Relaxed structures from a DFT study of the asymmetric 47° grain boundary (-3 7 -6)/(-3 1 -6) in C11b WSi2

They can include metastable forms and reference structures, such as a clean host or a free molecule. Learned potentials proposed many of the starting structures, and made any amorphous part.

A form of the boundary (168 Si and 84 W atoms), relaxed in r2SCAN:
252
Lattice="10.1072 0 0.0052 -2.0654 9.9375 0.0058 -0.3554 3.2745 34.4972" pbc="T T T"
Si 0.002 1.305 0.194
Si 6.037 4.6 0.212
W 1.985 7.919 0.199
Si 4.033 0.565 0.611
W -0.017 3.886 0.598
Si 6.044 7.197 0.595
Si 4.043 3.166 1.008
Si -0.035 6.46 1.012
W 6.023 9.788 0.99
Si 8.071 2.437 1.41
W 4.019 5.747 1.397
Si -0.029 9.061 1.41
W 2.018 1.712 1.807
Si 8.077 5.028 1.817
Si 3.997 8.332 1.79
Si 6.07 1.002 2.203
Si 1.998 4.294 2.208
W 8.06 7.609 2.205
Si 0 0.263 2.608
W 6.057 3.571 2.614
Si 2.002 6.888 2.594
Si -0.004 2.868 3.005
Si 6.054 6.15 3.015
W 1.984 9.48 3.002
Si 4.038 2.117 3.434
W -0.012 5.43 3.413
Si 6.046 8.775 3.353
W 8.089 1.415 3.789
Si 4.046 4.711 3.825
Si -0.03 7.996 3.83
Si 2.027 0.674 4.205
W 4.013 7.309 4.174
Si 8.074 4.01 4.278
W 2.012 3.268 4.606
Si 4.016 9.887 4.599
Si 8.104 6.547 4.689
Si 1.991 5.833 5
W 8.073 9.156 4.997
Si 6.057 2.555 5.066
Si -0.029 1.867 5.405
W 6.011 5.163 5.374
Si 1.994 8.433 5.382
Si 6.054 7.726 5.618
W 4.043 1.058 5.813
Si -0.058 4.402 5.91
Si 4.08 3.646 6.246
W 0.031 6.977 6.227
Si 6.046 10.298 6.166
Si 3.985 6.205 6.519
W 8.024 2.907 6.594
Si -0.02 9.511 6.636
Si 2.05 2.15 6.922
W 4.11 8.727 6.915
Si 6.093 1.351 7.332
W 2.114 4.762 7.404
Si 8.087 8.007 7.387
W -0.01 0.749 7.665
Si 2.008 7.62 7.682
Si 6.945 4.827 7.86
Si 5.888 7.08 7.899
W -0.5 4.961 8.367
Si 3.961 1.464 8.48
Si 5.743 9.714 8.612
Si 0.868 2.881 8.811
Si 8.604 2.393 9.089
Si 3.985 4.47 9.1
W -0.135 7.953 9.171
W 5.946 2.854 9.305
Si 1.672 6.195 9.401
Si 7.979 9.416 9.666
Si 3.969 7.833 9.786
Si 1.837 9.346 9.966
W 1.926 0.995 10.122
W 5.853 5.925 10.089
Si 7.895 4.428 10.152
Si 3.892 10.684 10.742
Si 3.87 2.497 10.821
W 1.853 4.15 10.778
Si -0.258 5.825 10.791
Si 7.846 7.354 10.808
W 5.881 9.052 10.988
Si 3.823 5.585 11.549
W 1.812 7.262 11.625
Si 7.831 10.702 11.641
W 7.872 2.279 11.654
Si 5.851 3.892 11.658
Si -0.192 8.913 11.663
Si 1.839 2.071 12.394
Si -0.197 3.674 12.366
Si 5.838 7.005 12.442
Si 3.819 8.675 12.433
W 7.89 5.382 12.472
W 1.823 10.33 12.456
Si 5.875 1.828 13.218
W 3.839 3.517 13.243
Si 1.827 5.175 13.198
Si -0.204 6.827 13.237
W 7.887 8.47 13.257
Si 5.85 10.146 13.256
Si 7.908 3.29 14.019
Si 1.828 8.28 14.044
Si -0.218 9.936 14.043
W -0.171 1.651 14.063
Si 5.853 4.954 14.052
W 3.833 6.606 14.055
Si 3.875 1.445 14.829
Si 1.83 3.1 14.835
W -0.196 4.751 14.823
Si 7.891 6.423 14.847
Si 5.848 8.064 14.85
W 3.831 9.722 14.868
W 5.881 2.889 15.645
Si 3.858 4.548 15.634
Si 1.817 6.198 15.64
Si 7.883 9.514 15.635
W -0.2 7.86 15.65
Si 5.84 11.173 15.656
Si -0.17 2.689 16.44
Si 7.892 4.337 16.447
Si 3.849 7.65 16.436
W -0.213 10.965 16.446
W 5.875 5.996 16.451
Si 1.812 9.312 16.458
Si 3.864 2.476 17.249
W 1.837 4.134 17.239
Si -0.181 5.79 17.232
Si 3.84 10.76 17.247
Si 7.885 7.446 17.264
W 5.867 9.102 17.256
W 7.917 2.271 18.049
Si 5.892 3.924 18.038
W 1.829 7.24 18.044
Si -0.188 8.899 18.048
Si 3.855 5.586 18.059
Si 7.874 10.547 18.055
Si 1.864 2.063 18.839
W 7.904 5.376 18.845
W 1.823 10.347 18.85
Si -0.179 3.722 18.86
Si 5.887 7.038 18.855
Si 3.847 8.688 18.861
W 3.873 3.513 19.627
Si 1.856 5.172 19.645
Si -0.187 6.813 19.648
W 7.9 8.485 19.672
Si 5.874 10.136 19.66
Si 3.829 11.791 19.667
W 3.871 6.63 20.44
Si 1.851 8.282 20.443
W 7.875 11.585 20.433
Si 7.922 3.3 20.452
Si 5.876 4.956 20.451
Si -0.204 9.946 20.476
Si 1.854 3.09 21.239
W -0.183 4.766 21.238
Si 7.908 6.409 21.258
Si 5.877 8.06 21.297
W 3.865 9.719 21.252
Si 1.829 11.408 21.277
W 5.881 2.906 22.039
W -0.186 7.854 22.023
Si 3.885 4.561 22.062
Si 1.866 6.231 22.053
Si 7.901 9.562 22.129
Si 5.865 11.165 22.101
Si 7.896 4.323 22.832
Si 1.853 9.344 22.837
W -0.168 10.957 22.841
Si -0.127 2.534 22.854
W 5.892 5.974 22.87
Si 3.881 7.651 22.946
W 1.823 4.184 23.507
Si -0.142 5.882 23.687
Si 7.962 7.411 23.704
W 5.851 9.086 23.717
Si 3.834 10.739 23.674
Si 3.812 2.552 23.754
Si -0.191 8.808 24.343
W 1.851 7.311 24.406
W 5.778 12.241 24.373
Si 5.867 3.89 24.529
Si 3.735 5.403 24.709
Si -0.275 3.82 24.829
Si 6.033 7.041 25.094
W 1.758 10.382 25.19
W 7.839 5.283 25.324
Si 3.719 8.766 25.396
Si -0.9 10.843 25.406
Si 6.836 10.354 25.684
Si 1.961 3.522 25.883
Si 3.743 11.772 26.015
W 8.204 8.275 26.128
Si 1.816 6.156 26.596
Si 0.759 8.409 26.635
W 9.779 2.549 26.824
Si 5.696 5.616 26.813
Si -0.383 5.229 27.108
W 5.59 8.473 27.091
Si 1.611 11.885 27.163
W 3.594 4.509 27.58
Si 5.654 11.086 27.573
Si 7.724 3.725 27.859
W -0.32 10.329 27.901
Si 3.719 7.031 27.976
Si 3.624 9.59 28.249
Si 1.658 2.938 28.329
W 7.673 6.259 28.268
Si 7.762 8.834 28.586
W 3.661 12.178 28.682
Si 1.65 5.51 28.877
Si 5.71 4.802 29.113
W 1.693 8.073 29.121
Si 7.733 11.369 29.09
Si 1.647 10.681 29.429
W -0.369 4.08 29.498
Si 5.713 7.403 29.495
Si -0.4 6.689 29.806
Si 3.688 3.349 29.896
W 5.692 9.968 29.889
Si -0.37 9.226 30.217
W 3.691 5.927 30.321
Si 5.677 12.562 30.29
Si 7.734 5.24 30.666
Si 3.658 8.525 30.671
W -0.385 11.821 30.706
Si 1.658 4.461 31.142
W 7.716 7.806 31.082
Si 3.667 11.119 31.061
W 5.72 3.756 31.493
Si 1.65 7.086 31.48
Si 7.708 10.368 31.49
Si 9.769 3.035 31.882
Si 5.702 6.348 31.902
W 1.647 9.665 31.881
W -0.356 5.627 32.29
Si 5.706 8.942 32.288
Si 1.634 12.234 32.293
Si 3.707 4.904 32.705
Si -0.373 8.208 32.678
W 5.686 11.524 32.688
Si 7.733 4.175 33.085
W 3.685 7.489 33.098
Si -0.367 10.799 33.085
W 1.681 3.448 33.505
Si 7.739 6.776 33.483
Si 3.661 10.07 33.487
Si 1.66 6.039 33.9
W 7.721 9.35 33.897
Si 3.671 12.671 33.884
W 5.719 5.317 34.296
Si 1.667 8.636 34.283
Si 7.702 11.931 34.302

A form of the boundary (158 Si and 79 W atoms), relaxed in r2SCAN:
237
Lattice="10.1072 0 -0.0069 -2.0654 9.9375 0.0092 4.1881 -3.4226 32.4186" pbc="T T T"
W 0 0 0
Si 6.032 3.338 0.001
Si 1.988 6.625 0.004
Si -0.021 2.581 0.4
W 6.039 5.902 0.4
Si 1.989 9.222 0.392
W 4.035 1.863 0.797
Si -0.014 5.185 0.796
Si 6.026 8.48 0.821
Si 8.09 1.14 1.207
Si 4.019 4.453 1.204
W -0.029 7.765 1.196
Si 2.014 0.41 1.602
W 8.069 3.732 1.598
Si 4.031 7.05 1.611
Si 2.019 3.018 1.993
Si 8.048 6.311 2.013
W 4.009 9.627 2.006
Si 6.05 2.27 2.418
W 2.001 5.605 2.404
Si 8.056 8.906 2.415
W -0.009 1.559 2.806
Si 6.056 4.879 2.812
Si 2.003 8.176 2.823
Si 4.057 0.829 3.201
Si -0.027 4.147 3.197
W 6.05 7.453 3.222
Si 8.08 0.083 3.645
W 4.04 3.425 3.572
Si -0.033 6.757 3.578
Si 8.069 2.701 3.978
Si 4.044 6.016 4.019
W -0.032 9.319 3.984
Si 2.039 1.966 4.371
W 8.063 5.275 4.407
Si 4.044 8.581 4.469
W 6.062 1.238 4.807
Si 2.007 4.576 4.807
Si 8.039 7.841 4.911
Si 10.13 0.45 5.169
W 1.987 7.144 5.199
Si 6.03 3.872 5.258
Si 4.096 -0.289 5.59
W 0.001 3.121 5.553
Si 6.02 6.44 5.794
Si 4.081 2.405 5.943
Si -0.029 5.785 5.9
W 5.98 9.024 6.036
Si 8.01 1.721 6.34
W 3.978 4.927 6.317
Si -0.009 8.282 6.393
W 2.163 0.895 6.7
Si 8.015 4.187 6.787
Si 3.936 7.412 6.912
Si 2.048 3.508 7.092
W 8.122 6.764 7.255
Si 6.135 0.151 7.497
Si 10.121 1.347 7.493
W 6.061 2.774 7.584
Si 0.032 4.562 7.919
Si 4.119 1.368 8.09
Si 7.373 8.89 8.321
W 2.118 5.958 8.55
Si 4.288 4.312 8.725
Si 0.088 7.522 8.704
W 8.127 0.994 8.762
Si 6.236 5.975 9.123
W 4.039 -0.771 9.386
Si 2.027 0.997 9.354
W 8.129 4.225 9.394
Si 4.071 7.495 9.367
Si 10.049 2.546 9.551
Si 2.073 3.934 10.141
Si 6.073 0.703 10.175
Si 0.036 5.606 10.213
W 8.142 7.304 10.233
Si 8.135 -0.987 10.303
W 4.062 2.343 10.314
Si 2.028 -1.132 10.92
Si 6.079 3.774 10.866
Si 2.043 7.089 10.944
Si 8.07 2.147 11.023
W 4.063 5.456 10.965
W 10.147 0.5 11.082
Si 4.071 0.22 11.766
Si 2.056 1.92 11.847
W 10.125 3.587 11.834
Si 8.087 5.244 11.773
Si 6.078 6.855 11.769
W 4.044 8.533 11.79
Si 8.116 0.066 12.63
W 6.093 1.713 12.631
Si 4.089 3.387 12.625
Si 2.04 5.022 12.584
W 0.018 6.687 12.602
Si 8.098 8.345 12.595
W 2.071 -0.16 13.429
Si 10.144 1.499 13.407
Si 8.097 3.168 13.416
W 6.087 4.82 13.403
Si 4.077 6.483 13.392
Si 2.015 8.126 13.399
Si 6.115 -0.351 14.2
Si 4.071 1.296 14.208
W 2.05 2.967 14.223
Si 10.138 4.629 14.204
Si 8.098 6.272 14.208
W 6.071 7.926 14.21
Si 10.15 -0.563 15.02
W 8.13 1.096 15.027
Si 6.105 2.752 15.001
Si 4.069 4.41 15.016
W 2.048 6.065 15
Si 0.022 7.721 15
W 4.101 -0.77 15.812
Si 2.077 0.887 15.805
Si 10.138 2.545 15.817
W 8.119 4.204 15.813
Si 6.098 5.856 15.792
Si 4.058 7.515 15.819
Si 8.149 -0.975 16.606
Si 6.11 0.684 16.632
W 4.089 2.336 16.611
Si 2.07 3.995 16.607
Si 10.131 5.653 16.619
W 8.107 7.31 16.612
Si 12.185 -1.181 17.424
W 10.16 0.476 17.424
Si 8.139 2.13 17.409
Si 6.103 3.789 17.423
W 4.078 5.444 17.397
Si 2.058 7.103 17.404
W 6.137 -1.386 18.214
Si 4.11 0.268 18.217
Si 2.07 1.912 18.22
W 10.157 3.573 18.201
Si 8.137 5.244 18.216
Si 6.092 6.891 18.224
Si 10.193 -1.586 19.026
Si 8.131 0.057 19.032
W 6.121 1.72 19.022
Si 4.11 3.372 19.009
Si 2.063 5.042 19.017
W 10.137 6.7 18.995
Si 4.11 -1.804 19.829
W 12.19 -0.147 19.822
Si 10.167 1.519 19.84
Si 8.119 3.153 19.799
W 6.114 4.827 19.793
Si 4.092 6.475 19.795
W 8.164 -1.992 20.634
W 2.083 2.954 20.59
Si 10.151 4.62 20.578
Si 6.13 -0.315 20.655
Si 4.121 1.297 20.651
Si 8.137 6.321 20.658
W 2.061 6.041 21.342
Si 4.138 4.393 21.401
Si 12.245 -2.266 21.495
Si 10.165 -0.548 21.48
W 8.145 1.085 21.459
Si 6.129 2.766 21.558
W 8.146 4.197 22.11
Si 4.073 7.528 22.121
W 4.066 -0.764 22.191
Si 12.172 0.934 22.211
Si 6.135 5.838 22.25
Si 10.135 2.606 22.283
Si 2.159 3.994 22.874
W 4.079 2.315 23.03
W 8.169 7.311 23.038
Si 8.137 -0.955 23.057
Si 10.18 5.544 23.07
Si 5.972 0.565 23.301
Si 12.12 -0.981 23.721
Si 7.92 2.229 23.699
W 4.081 5.547 23.662
W 10.09 0.582 23.874
Si 4.835 -2.349 24.103
Si 8.089 5.173 24.334
Si 12.175 1.978 24.505
W 6.146 3.766 24.84
Si 2.087 5.194 24.931
Si 6.073 6.389 24.927
W 4.086 -0.223 25.169
Si 10.16 3.033 25.332
Si 8.272 -0.871 25.512
Si 4.193 2.353 25.637
W 10.045 5.646 25.724
Si 12.216 -1.741 26.032
W 8.23 1.613 26.107
Si 4.198 4.819 26.084
W 6.228 -2.484 26.388
Si 12.237 0.756 26.524
Si 8.127 4.135 26.481
Si 6.188 0.1 26.63
Si 8.112 6.83 26.834
W 12.207 3.42 26.871
W 10.221 -0.604 27.225
Si 6.178 2.668 27.166
Si 2.077 6.09 27.255
Si 4.169 -1.301 27.513
Si 10.201 1.965 27.617
W 6.146 5.302 27.617
Si 8.164 -2.04 27.955
W 4.145 1.265 28.017
Si 10.169 4.574 28.053
W 12.239 -2.778 28.441
Si 8.164 0.525 28.405
Si 4.139 3.839 28.446
Si 12.241 -0.217 28.846
Si 4.128 6.458 28.779
W 8.168 3.116 28.852
W 6.157 -0.913 29.202
Si 12.235 2.393 29.227
Si 8.151 5.712 29.223
Si 10.205 -1.635 29.601
Si 6.152 1.661 29.612
W 12.216 4.982 29.618
Si 4.152 -2.365 30.01
W 10.207 0.935 30.02
Si 6.158 4.271 30.006
W 8.199 -3.087 30.418
Si 4.16 0.229 30.411
Si 10.189 3.523 30.431
Si 8.176 -0.51 30.813
W 4.139 2.809 30.827
Si 10.194 6.13 30.822
W 12.237 -1.224 31.228
Si 8.189 2.087 31.22
Si 4.118 5.4 31.217
Si 6.182 -1.94 31.603
Si 12.222 1.355 31.628
W 8.173 4.677 31.627
Si 10.219 -2.681 32.032
W 6.169 0.639 32.024
Si 12.229 3.959 32.024

A form of the boundary (154 Si and 77 W atoms), relaxed in r2SCAN:
231
Lattice="10.1072 0 0.0054 -2.0654 9.9375 0.0062 -4.4065 2.9523 31.6919" pbc="T T T"
W 0 0 0
Si 1.985 6.614 0.011
Si -0.021 2.586 0.405
W 6.039 5.902 0.4
Si 1.99 9.218 0.391
W 4.036 1.87 0.789
Si -0.009 5.182 0.807
Si 6.021 8.477 0.817
Si 8.091 1.146 1.204
Si 4.017 4.453 1.21
W -0.032 7.764 1.197
Si 2.012 0.414 1.59
W 8.072 3.731 1.605
Si 4.025 7.043 1.621
Si 2.017 3.02 2
Si 8.053 6.31 2.008
W 4.008 9.627 2.005
Si 6.055 2.282 2.406
W 2.005 5.588 2.414
Si -2.049 8.907 2.394
W -0.003 1.56 2.8
Si 6.051 4.885 2.806
Si 2.003 8.168 2.814
Si 4.06 0.856 3.151
Si -0.015 4.134 3.233
W 6.043 7.447 3.215
W 4.037 3.433 3.589
Si -0.005 6.728 3.625
Si 6.026 10.015 3.628
Si 8.082 2.692 4.003
W -0.038 9.327 3.973
Si 4.021 6.027 4.078
Si 2.029 1.966 4.397
W 8.068 5.286 4.407
Si 4.052 8.566 4.488
W 6.087 1.236 4.796
Si -2.06 7.851 4.799
Si 2.007 4.572 4.866
Si 0.007 0.514 5.18
Si 6.027 3.884 5.204
W 1.959 7.179 5.175
Si 2.002 9.743 5.418
W -0.008 3.075 5.612
Si 5.997 6.42 5.706
Si 4.06 2.378 5.966
W 6.087 8.995 6.026
Si 0.031 5.662 6.051
Si -0.067 8.223 6.317
Si 8.101 1.59 6.439
W 3.974 4.927 6.396
W 2.123 0.805 6.714
Si 8.106 4.166 6.723
Si 2.041 3.367 7.131
W -1.941 6.78 7.202
Si 4.036 10.025 7.192
W 6.046 2.766 7.465
Si -2.044 9.632 7.48
Si 2.875 6.835 7.661
Si 1.836 9.097 7.699
W 5.558 6.976 8.166
Si -0.091 3.478 8.279
Si 3.757 1.791 8.412
Si 6.923 4.896 8.612
Si 4.552 4.403 8.891
Si -0.066 6.481 8.9
W 5.921 9.966 8.97
W 1.893 4.866 9.106
Si -2.376 8.21 9.203
Si 5.994 1.492 9.465
Si -0.081 9.847 9.586
Si -0.148 1.421 9.765
W 7.983 3.009 9.921
W 1.805 7.937 9.885
Si 3.846 6.438 9.952
Si 1.908 2.761 10.545
Si -0.181 4.511 10.623
W -2.198 6.163 10.578
Si 5.799 7.839 10.59
Si 3.797 9.368 10.609
W 3.897 1.128 10.786
Si 5.847 2.778 11.442
Si -0.226 7.597 11.35
W -2.239 9.275 11.424
W 3.823 4.294 11.454
Si 1.801 5.905 11.459
Si 5.865 10.926 11.463
Si -2.212 4.085 12.197
Si 5.862 5.687 12.17
Si 1.788 9.018 12.241
Si -0.232 10.688 12.234
W -0.163 2.406 12.254
W 3.84 7.395 12.271
Si 1.826 3.842 13.019
W -0.212 5.531 13.044
Si -2.224 7.188 13
Si 5.853 8.839 13.037
Si 3.865 2.223 13.056
W 3.838 10.483 13.054
Si 7.903 2.012 13.844
Si 3.857 5.304 13.821
Si -2.223 10.292 13.845
W 5.887 3.667 13.862
Si 1.803 6.968 13.855
W -0.218 8.617 13.852
Si -0.177 3.458 14.629
Si -2.22 5.113 14.645
W 5.864 6.764 14.626
Si 3.84 8.436 14.647
Si 1.797 10.077 14.645
W 1.844 1.798 14.661
Si 5.894 1.588 15.432
W 1.828 4.904 15.443
Si -0.193 6.562 15.442
Si -2.236 8.206 15.442
W 5.854 9.87 15.448
Si 3.857 3.254 15.46
Si -0.221 9.636 16.244
W -2.219 3.02 16.256
Si 5.871 4.684 16.261
Si 3.828 6.328 16.262
W 1.807 7.986 16.261
Si -2.259 11.302 16.271
W 1.792 11.092 17.043
Si 1.838 2.813 17.058
Si -0.204 4.454 17.056
W -2.228 6.126 17.078
Si 5.855 7.777 17.059
Si 3.812 9.432 17.075
Si 1.832 5.922 17.849
W -2.252 9.223 17.842
Si 5.858 2.598 17.858
W 3.854 4.273 17.852
Si -0.222 7.586 17.883
Si -4.267 10.878 17.859
W -0.203 2.407 18.65
Si -0.23 10.667 18.647
Si -2.218 4.05 18.666
Si 5.86 5.702 18.704
W 3.847 7.359 18.659
Si 1.81 9.048 18.684
W -0.205 5.495 19.432
W 3.798 10.484 19.45
Si 3.867 2.202 19.47
Si 1.847 3.872 19.462
Si -2.227 7.203 19.533
Si 5.847 8.805 19.507
Si -2.23 1.964 20.24
Si 1.834 6.985 20.244
W -0.187 8.596 20.249
W 5.874 3.615 20.279
Si -2.212 10.112 20.261
Si 3.862 5.293 20.353
W -0.261 11.762 20.918
Si -0.161 3.522 21.095
Si -2.163 5.051 21.114
W 5.833 6.727 21.125
Si 3.816 8.379 21.08
Si 1.727 10.129 21.159
W 1.831 4.953 21.818
Si -0.211 6.451 21.752
W -4.348 9.881 21.782
Si 3.784 11.469 21.938
Si 3.717 3.043 22.117
Si -2.359 11.398 22.239
Si 6.011 4.68 22.501
W 1.743 8.024 22.598
W -2.286 2.924 22.734
Si 3.701 6.409 22.804
Si -0.916 8.487 22.813
Si -3.288 7.993 23.091
Si -0.121 11.099 23.291
Si 3.727 9.412 23.424
W -1.923 5.913 23.538
Si 1.799 3.793 24.004
Si 0.761 6.055 24.043
Si 5.68 3.258 24.224
W -2.41 10.123 24.239
Si -0.4 2.865 24.512
W 5.576 6.11 24.501
Si 1.594 9.523 24.572
Si -4.471 8.724 24.981
W 1.512 12.085 24.989
W -0.339 7.963 25.307
Si -4.465 11.299 25.264
Si 3.703 4.667 25.386
W -2.452 3.895 25.678
Si 3.604 7.228 25.653
Si -0.425 10.512 25.737
Si -2.361 6.469 25.997
W 3.643 9.815 26.091
Si 1.633 3.147 26.286
W 1.676 5.711 26.529
Si -2.391 9.006 26.499
Si 3.629 12.376 26.523
Si 1.628 8.318 26.837
Si 5.696 5.039 26.904
W -2.451 11.654 26.908
Si -0.417 4.324 27.215
W -4.433 7.604 27.296
Si 1.606 10.923 27.306
Si -0.386 6.863 27.625
W 3.673 3.563 27.73
Si -4.447 10.198 27.7
Si -2.39 2.875 28.076
Si 3.64 6.162 28.078
W -0.402 9.457 28.114
W -2.408 5.443 28.489
Si 3.65 8.756 28.47
Si -0.425 12.034 28.552
Si 1.633 4.721 28.89
Si -2.416 8.005 28.898
W 3.638 11.329 28.903
Si 5.684 3.983 29.31
W 1.631 7.302 29.289
Si -2.42 10.608 29.297
W -0.373 3.263 29.698
Si -4.418 6.58 29.695
Si 1.619 9.87 29.704
Si -0.39 5.847 30.082
W -4.437 9.159 30.098
Si 1.623 12.476 30.114
W 3.667 5.126 30.507
Si -0.382 8.437 30.494
Si -4.456 11.744 30.5
Si -2.386 4.413 30.886
Si 3.645 7.708 30.897
W -0.4 11.019 30.914
Si 1.645 3.672 31.313
W -2.403 6.988 31.303
Si 3.657 10.304 31.299
Si 1.65 6.276 31.693

A form of the boundary (154 Si and 77 W atoms), relaxed in r2SCAN:
231
Lattice="10.1072 0 0.0032 -2.0654 9.9375 0.0017 -4.4009 2.8978 31.8017" pbc="T T T"
W 0 0 0
Si 1.99 6.619 0.007
Si -0.02 2.583 0.406
W 6.037 5.902 0.402
Si 1.991 9.22 0.392
W 4.035 1.867 0.797
Si -0.009 5.183 0.804
Si 6.02 8.48 0.818
Si 8.088 1.143 1.206
Si 4.017 4.45 1.214
W -0.033 7.759 1.185
Si 2.02 0.409 1.598
W 8.066 3.734 1.605
Si 4.023 7.048 1.621
Si 2.017 3.017 1.993
Si 8.047 6.317 1.996
W 4.008 9.629 2.006
Si 6.044 2.278 2.416
W 2.005 5.587 2.402
Si -2.047 8.908 2.402
W -0.007 1.562 2.794
Si 6.039 4.886 2.802
Si 1.997 8.18 2.81
Si 4.066 0.832 3.218
Si -0.019 4.139 3.219
W 6.039 7.448 3.219
W 4.034 3.43 3.606
Si -0.014 6.736 3.605
Si 6.02 10.012 3.638
W -0.035 9.308 3.946
Si 8.071 2.687 3.999
Si 4.024 6.02 4.092
Si 2.045 1.959 4.368
W 8.049 5.296 4.393
Si 4.028 8.575 4.493
W 6.087 1.222 4.814
Si 2.014 4.572 4.844
Si -2.033 7.86 4.82
Si 0.001 0.517 5.167
Si 5.995 3.897 5.186
W 1.955 7.144 5.151
W -0.021 3.096 5.579
Si 2.013 9.666 5.612
Si 5.982 6.442 5.715
Si 0.001 5.682 5.968
W 6.077 8.995 6.043
Si 4.063 2.369 6.078
Si 8.122 1.597 6.435
Si 0.029 8.253 6.401
W 3.953 4.951 6.468
W 2.065 0.855 6.616
Si 8.078 4.197 6.669
Si 2.01 3.389 7.06
W -1.93 6.796 7.21
Si 4.006 10.081 7.214
W 6.143 2.819 7.434
Si -2.033 9.6 7.458
Si 2.639 6.89 7.634
Si -0.182 3.621 8.212
W 5.572 6.98 8.195
Si 1.752 9.841 8.24
Si 6.946 4.906 8.617
Si 2.045 1.738 8.896
Si 4.559 4.316 8.934
Si -0.053 6.434 8.902
W 5.904 9.968 9.019
W 1.893 4.767 9.153
Si -2.387 8.226 9.225
Si 5.829 1.509 9.359
Si -0.202 1.41 9.854
W 7.972 2.981 9.945
Si 3.833 6.386 9.934
W 1.797 7.908 9.904
Si -0.174 9.458 10.029
W -2.205 6.143 10.621
Si 5.782 7.807 10.624
Si 3.813 9.379 10.641
Si -0.201 4.467 10.66
W 3.81 1.064 10.766
Si 1.895 2.877 10.882
Si 5.844 2.715 11.457
W 3.838 4.26 11.52
Si 1.814 5.876 11.503
Si -0.221 7.47 11.466
W -2.257 9.228 11.503
Si 5.836 10.902 11.502
Si -2.229 4.05 12.229
Si 5.867 5.671 12.216
W -0.169 2.376 12.324
W 3.828 7.361 12.299
Si 1.797 8.999 12.288
Si -0.245 10.645 12.326
Si 3.869 2.179 13.096
W -0.214 5.481 13.102
Si -2.236 7.143 13.061
Si 5.836 8.804 13.089
W 3.82 10.46 13.09
Si 1.836 3.849 13.157
Si 7.889 1.979 13.896
W 5.883 3.633 13.905
Si 3.867 5.281 13.875
Si 1.803 6.93 13.903
W -0.218 8.575 13.911
Si -2.236 10.255 13.91
W 1.842 1.761 14.718
Si -0.185 3.415 14.7
Si -2.226 5.073 14.699
W 5.863 6.733 14.681
Si 3.838 8.399 14.685
Si 1.796 10.041 14.698
Si 5.893 1.559 15.478
Si 3.859 3.219 15.511
W 1.829 4.873 15.511
Si -0.197 6.521 15.5
Si -2.238 8.171 15.506
W 5.849 9.838 15.499
W -2.208 2.997 16.307
Si 5.879 4.664 16.301
Si 3.838 6.315 16.307
W 1.812 7.962 16.295
Si -0.218 9.616 16.296
Si -2.252 11.277 16.328
Si 1.845 2.795 17.109
Si -0.197 4.436 17.121
W -2.222 6.102 17.126
Si 5.867 7.762 17.108
Si 3.826 9.42 17.107
W 1.799 11.074 17.089
Si 5.877 2.58 17.896
W 3.859 4.26 17.896
Si 1.837 5.906 17.903
Si -0.226 7.554 17.932
W -2.243 9.203 17.901
Si -4.248 10.857 17.91
Si 1.805 8.986 18.649
W -0.179 2.376 18.717
Si -2.195 4.031 18.717
Si 5.877 5.692 18.745
W 3.855 7.354 18.705
Si -0.228 10.656 18.71
Si 3.886 2.19 19.481
Si 1.844 3.836 19.519
W -0.187 5.474 19.508
W 3.81 10.459 19.483
Si -2.226 7.164 19.591
Si 5.87 8.786 19.578
Si -2.195 1.933 20.305
W 5.898 3.607 20.303
Si 3.862 5.365 20.341
Si 1.827 6.96 20.304
W -0.197 8.575 20.287
Si -2.203 10.12 20.35
Si 1.746 9.958 20.925
W -0.169 11.771 21.04
Si 3.842 8.368 21.146
Si -0.172 3.457 21.166
Si -2.141 5.028 21.183
W 5.846 6.692 21.185
Si 3.815 3.378 21.778
W 1.844 4.927 21.903
Si -0.192 6.449 21.872
W -4.331 9.854 21.862
Si 3.843 11.425 21.953
Si -2.188 11.326 22.447
Si 6.028 4.609 22.582
W 1.748 8.069 22.653
W -2.263 2.868 22.788
Si 3.693 6.402 22.905
Si -0.918 8.519 22.873
Si 1.596 11.097 22.911
Si -3.305 7.929 23.19
Si 1.889 2.994 23.567
W -1.931 5.855 23.612
Si 3.823 9.214 23.595
Si 1.002 5.946 24.172
Si 5.674 3.235 24.348
W -2.503 10.016 24.373
Si -0.365 2.755 24.593
W 5.571 6.039 24.597
Si 1.631 9.447 24.747
Si -4.437 8.638 25.138
W 1.576 11.98 25.19
W -0.312 7.885 25.339
Si 3.612 4.583 25.406
Si -4.481 11.238 25.372
Si -0.422 10.467 25.728
W -2.436 3.841 25.764
Si 3.64 7.154 25.839
Si -2.341 6.393 26.092
Si 1.628 3.169 26.195
W 3.662 9.739 26.227
Si -2.354 8.938 26.621
Si 3.64 12.318 26.64
W 1.685 5.691 26.656
Si 5.674 4.975 26.987
Si 1.626 8.263 26.962
W -2.446 11.614 26.993
Si -0.387 4.26 27.313
W -4.409 7.539 27.413
Si 1.596 10.877 27.439
Si -0.383 6.815 27.714
Si -4.43 10.149 27.808
W 3.676 3.528 27.86
Si -2.379 2.823 28.169
Si 3.655 6.099 28.201
W -0.393 9.405 28.201
W -2.399 5.388 28.587
Si 3.66 8.696 28.588
Si -0.425 12.003 28.589
Si 1.644 4.655 28.997
Si -2.399 7.95 29.004
W 3.648 11.273 29.012
Si 5.688 3.927 29.405
W 1.636 7.249 29.405
Si -2.403 10.557 29.39
W -0.367 3.207 29.801
Si -4.406 6.518 29.81
Si 1.624 9.819 29.813
Si -0.382 5.788 30.186
W -4.426 9.101 30.202
Si 1.621 12.426 30.209
W 3.673 5.076 30.622
Si -0.376 8.386 30.592
Si -4.447 11.692 30.6
Si -2.379 4.356 30.989
Si 3.65 7.653 31.003
W -0.394 10.968 31.01
Si 1.65 3.615 31.414
W -2.396 6.933 31.404
Si 3.661 10.252 31.401
Si 1.651 6.217 31.8
